Relaxed structures from a DFT study of gaseous CF3C≡CH; name: 3,3,3-trifluoropropyne

They can include metastable forms and fragments. An ion may have rearranged or come apart. Learned potentials proposed many of the starting structures.

The neutral form of the molecule with SMILES C#CC(F)(F)F (3 C, 3 F and 1 H atoms, singlet), relaxed in ωB97X-D3(BJ):
7
pbc="F F F"
C 1.71 -0.362 0.032
C 0.542 -0.114 0.011
C -0.896 0.19 -0.016
F -1.399 0.272 1.224
F -1.578 -0.761 -0.671
F -1.132 1.358 -0.63
H 2.753 -0.583 0.05

The cation of the molecule with SMILES C#CC(F)(F)F (3 C, 3 F and 1 H atoms, charge +1, doublet), relaxed in ωB97X-D3(BJ):
7
pbc="F F F"
C 1.737 -0.379 0.012
C 0.529 -0.083 0.021
C -0.972 0.229 0.003
F -1.409 0.297 1.237
F -1.509 -0.79 -0.646
F -1.167 1.359 -0.633
H 2.79 -0.632 0.007

The anion of the molecule with SMILES C#CC(F)(F)F (3 C, 3 F and 1 H atoms, charge -1, doublet), relaxed in ωB97X-D3(BJ):
7
pbc="F F F"
C 1.537 0.594 -0.213
C 0.575 -0.24 -0.426
C -0.765 -0.218 0.165
F -1.064 -1.377 0.842
F -1.757 -0.101 -0.778
F -1.06 0.774 1.074
H 2.534 0.569 -0.664

The neutral form of the molecule with SMILES C#C[C](F)F (3 C, 2 F and 1 H atoms, doublet), relaxed in ωB97X-D3(BJ):
6
pbc="F F F"
C 1.551 -0.124 0.116
C 0.342 -0.027 0.026
C -1.012 0.078 -0.08
F -1.631 1.118 -0.608
F -1.859 -0.838 0.349
H 2.61 -0.207 0.197

The cation of the molecule with SMILES C#C[C](F)F (3 C, 2 F and 1 H atoms, charge +1, singlet), relaxed in ωB97X-D3(BJ):
6
pbc="F F F"
C 1.527 -0.125 0.124
C 0.33 -0.028 0.028
C -1.039 0.085 -0.084
F -1.59 1.074 -0.626
F -1.824 -0.794 0.347
H 2.597 -0.213 0.211

The anion of the molecule with SMILES C#C[C](F)F (3 C, 2 F and 1 H atoms, charge -1, singlet), relaxed in ωB97X-D3(BJ):
6
pbc="F F F"
C 1.331 0.639 0.892
C 0.33 0.105 0.251
C -0.657 -0.528 -0.319
F -0.585 -1.359 -1.413
F -1.979 -0.511 0.062
H 1.561 1.654 0.526
